Relaxed crystal structures

Zn2W3O8 (P63mc), relaxed in HSE06:
{"group": "P6_3mc", "cell": {"a": 5.769, "c": 10.013}, "sites": [["W", "6c", 0.1455, 0.8545, 0.25], ["Zn", "2b", "1/3", "2/3", 0.948], ["Zn", "2b", "1/3", "2/3", 0.5173], ["O", "2a", 0, 0, 0.3917], ["O", "2b", "1/3", "2/3", 0.1449], ["O", "6c", 0.488, 0.512, 0.3635], ["O", "6c", 0.1665, 0.8335, 0.6337]]}

Zn2WMo2O8 (Cmc21), relaxed in HSE06:
{"group": "Cmc2_1", "cell": {"a": 5.74, "b": 9.993, "c": 9.979}, "sites": [["W", "4a", 0, 0.1454, 0.25], ["Mo", "8b", 0.2168, 0.9265, 0.2495], ["Zn", "4a", 0, 0.3355, 0.9483], ["Zn", "4a", 0, 0.3338, 0.5155], ["O", "4a", 0, 0.0026, 0.3902], ["O", "4a", 0, 0.3303, 0.1449], ["O", "4a", 0, 0.4865, 0.3637], ["O", "8b", 0.7315, 0.7541, 0.3633], ["O", "4a", 0, 0.1657, 0.6338], ["O", "8b", 0.2477, 0.9148, 0.6346]]}

TiWMo2O8 (Cmc21), relaxed in HSE06:
{"group": "Cmc2_1", "cell": {"a": 5.693, "b": 9.896, "c": 9.67}, "sites": [["W", "4a", 0, 0.1482, 0.25], ["Mo", "8b", 0.2192, 0.9247, 0.2494], ["Ti", "4a", 0, 0.3362, 0.4973], ["O", "4a", 0, 0.0023, 0.3926], ["O", "4a", 0, 0.3301, 0.1534], ["O", "4a", 0, 0.4815, 0.3758], ["O", "8b", 0.7228, 0.7577, 0.3757], ["O", "4a", 0, 0.1726, 0.6316], ["O", "8b", 0.2582, 0.9107, 0.6334]]}

ZrWMo2O8 (Cmc21), relaxed in HSE06:
{"group": "Cmc2_1", "cell": {"a": 5.699, "b": 9.906, "c": 10.289}, "sites": [["W", "4a", 0, 0.1476, 0.25], ["Mo", "8b", 0.2199, 0.9236, 0.2485], ["Zr", "4a", 0, 0.3367, 0.5], ["O", "4a", 0, 0.001, 0.3848], ["O", "4a", 0, 0.329, 0.156], ["O", "4a", 0, 0.484, 0.3617], ["O", "8b", 0.7272, 0.755, 0.363], ["O", "4a", 0, 0.1686, 0.6328], ["O", "8b", 0.2505, 0.9137, 0.635]]}

LiScWMo2O8 (Cmc21), relaxed in HSE06:
{"group": "Cmc2_1", "cell": {"a": 5.713, "b": 9.947, "c": 10.096}, "sites": [["W", "4a", 0, 0.1469, 0.25], ["Mo", "8b", 0.2189, 0.9254, 0.2493], ["Li", "4a", 0, 0.3348, 0.9477], ["Sc", "4a", 0, 0.3342, 0.5056], ["O", "4a", 0, 0.0023, 0.3884], ["O", "4a", 0, 0.3298, 0.1481], ["O", "4a", 0, 0.4859, 0.3636], ["O", "8b", 0.7305, 0.7543, 0.3638], ["O", "4a", 0, 0.1667, 0.6335], ["O", "8b", 0.2488, 0.9142, 0.6345]]}

LiGaWMo2O8 (Cmc21), relaxed in HSE06:
{"group": "Cmc2_1", "cell": {"a": 5.684, "b": 9.902, "c": 9.659}, "sites": [["W", "4a", 0, 0.1474, 0.25], ["Mo", "8b", 0.22, 0.9251, 0.2494], ["Li", "4a", 0, 0.3355, 0.9481], ["Ga", "4a", 0, 0.3334, 0.5104], ["O", "4a", 0, 0.0022, 0.3932], ["O", "4a", 0, 0.3299, 0.1462], ["O", "4a", 0, 0.4825, 0.3726], ["O", "8b", 0.7268, 0.7555, 0.3722], ["O", "4a", 0, 0.1724, 0.6311], ["O", "8b", 0.2576, 0.9117, 0.6322]]}

CuGaWMo2O8 (Cmc21), relaxed in r2SCAN:
{"group": "Cmc2_1", "cell": {"a": 5.733, "b": 10.01, "c": 9.759}, "sites": [["W", "4a", 0, 0.1465, 0.25], ["Mo", "8b", 0.2202, 0.9243, 0.2502], ["Cu", "4a", 0, 0.3395, 0.9509], ["Ga", "4a", 0, 0.3323, 0.5147], ["O", "4a", 0, 0.0019, 0.3933], ["O", "4a", 0, 0.3288, 0.1502], ["O", "4a", 0, 0.4795, 0.3738], ["O", "8b", 0.7239, 0.7561, 0.3726], ["O", "4a", 0, 0.1731, 0.6304], ["O", "8b", 0.2582, 0.9113, 0.6325]]}

ZnGaNbWMoO8 (Cc), relaxed in r2SCAN:
{"group": "Cc", "cell": {"a": 5.815, "b": 10.075, "c": 9.742, "beta": 90.65}, "sites": [["W", "4a", 0, 0.1452, 0.25], ["Mo", "4a", 0.2128, 0.9287, 0.2509], ["Nb", "4a", 0.7747, 0.9242, 0.2502], ["Zn", "4a", -0.0013, 0.3357, 0.9486], ["Ga", "4a", -0.0048, 0.3309, 0.5176], ["O", "4a", -0.0047, 0.0025, 0.3945], ["O", "4a", -0.0095, 0.3291, 0.1464], ["O", "4a", -0.0081, 0.4813, 0.382], ["O", "4a", 0.7193, 0.7527, 0.3786], ["O", "4a", 0.2709, 0.7552, 0.3755], ["O", "4a", -0.0079, 0.1744, 0.6315], ["O", "4a", 0.2501, 0.9102, 0.6312], ["O", "4a", 0.7332, 0.91, 0.6347]]}

LiAlWMo2O8 (Cmc21), relaxed in HSE06:
{"group": "Cmc2_1", "cell": {"a": 5.663, "b": 9.871, "c": 9.417}, "sites": [["W", "4a", 0, 0.1478, 0.25], ["Mo", "8b", 0.2205, 0.9252, 0.2496], ["Li", "4a", 0, 0.3356, 0.9457], ["Al", "4a", 0, 0.3329, 0.5101], ["O", "4a", 0, 0.0024, 0.3966], ["O", "4a", 0, 0.3302, 0.1449], ["O", "4a", 0, 0.48, 0.3784], ["O", "8b", 0.7228, 0.7571, 0.378], ["O", "4a", 0, 0.1761, 0.6302], ["O", "8b", 0.2633, 0.9094, 0.631]]}

ZnGaNbW2O8 (Cmc21), relaxed in HSE06:
{"group": "Cmc2_1", "cell": {"a": 5.774, "b": 10.106, "c": 9.771}, "sites": [["Nb", "4a", 0, 0.1466, 0.25], ["W", "8b", 0.2169, 0.9263, 0.2501], ["Zn", "4a", 0, 0.3323, 0.9484], ["Ga", "4a", 0, 0.3375, 0.5176], ["O", "4a", 0, -0.0012, 0.3938], ["O", "4a", 0, 0.3369, 0.1465], ["O", "4a", 0, 0.4858, 0.3736], ["O", "8b", 0.7281, 0.7638, 0.3795], ["O", "4a", 0, 0.1738, 0.6327], ["O", "8b", 0.2642, 0.9159, 0.6332]]}

LiGaWMo2O8 (Cm), relaxed in HSE06:
{"group": "Cm", "cell": {"a": 10.013, "b": 5.744, "c": 5.954, "beta": 124.18}, "sites": [["W", "2a", 0.8555, 0, 0], ["Mo", "4b", 0.0705, 0.2129, -0.0005], ["Ga", "2a", 0.4636, 0, 0.3876], ["Li", "2a", 0.8241, 0, 0.4822], ["O", "2a", 0.0917, 0, 0.287], ["O", "2a", 0.5919, 0, 0.771], ["O", "2a", 0.5792, 0, 0.226], ["O", "4b", 0.3236, 0.7429, 0.2268], ["O", "2a", 0.0747, 0, 0.7585], ["O", "4b", 0.8376, 0.2353, 0.7598]]}

LiGaWMo2O8 (Cm), relaxed in HSE06:
{"group": "Cm", "cell": {"a": 9.834, "b": 5.634, "c": 4.786, "beta": 90.38}, "sites": [["W", "2a", 0.1474, 0, 0], ["Mo", "4b", 0.9268, 0.2186, -0.0003], ["Ga", "2a", 0.6667, 0, 0.4765], ["Li", "2a", 0.3369, 0, 0.4464], ["O", "2a", 0.0039, 0, 0.2887], ["O", "2a", 0.3308, 0, 0.8087], ["O", "2a", 0.4991, 0, 0.2397], ["O", "4b", 0.751, 0.7466, 0.2397], ["O", "2a", 0.8299, 0, 0.751], ["O", "4b", 0.0876, 0.2552, 0.7533]]}
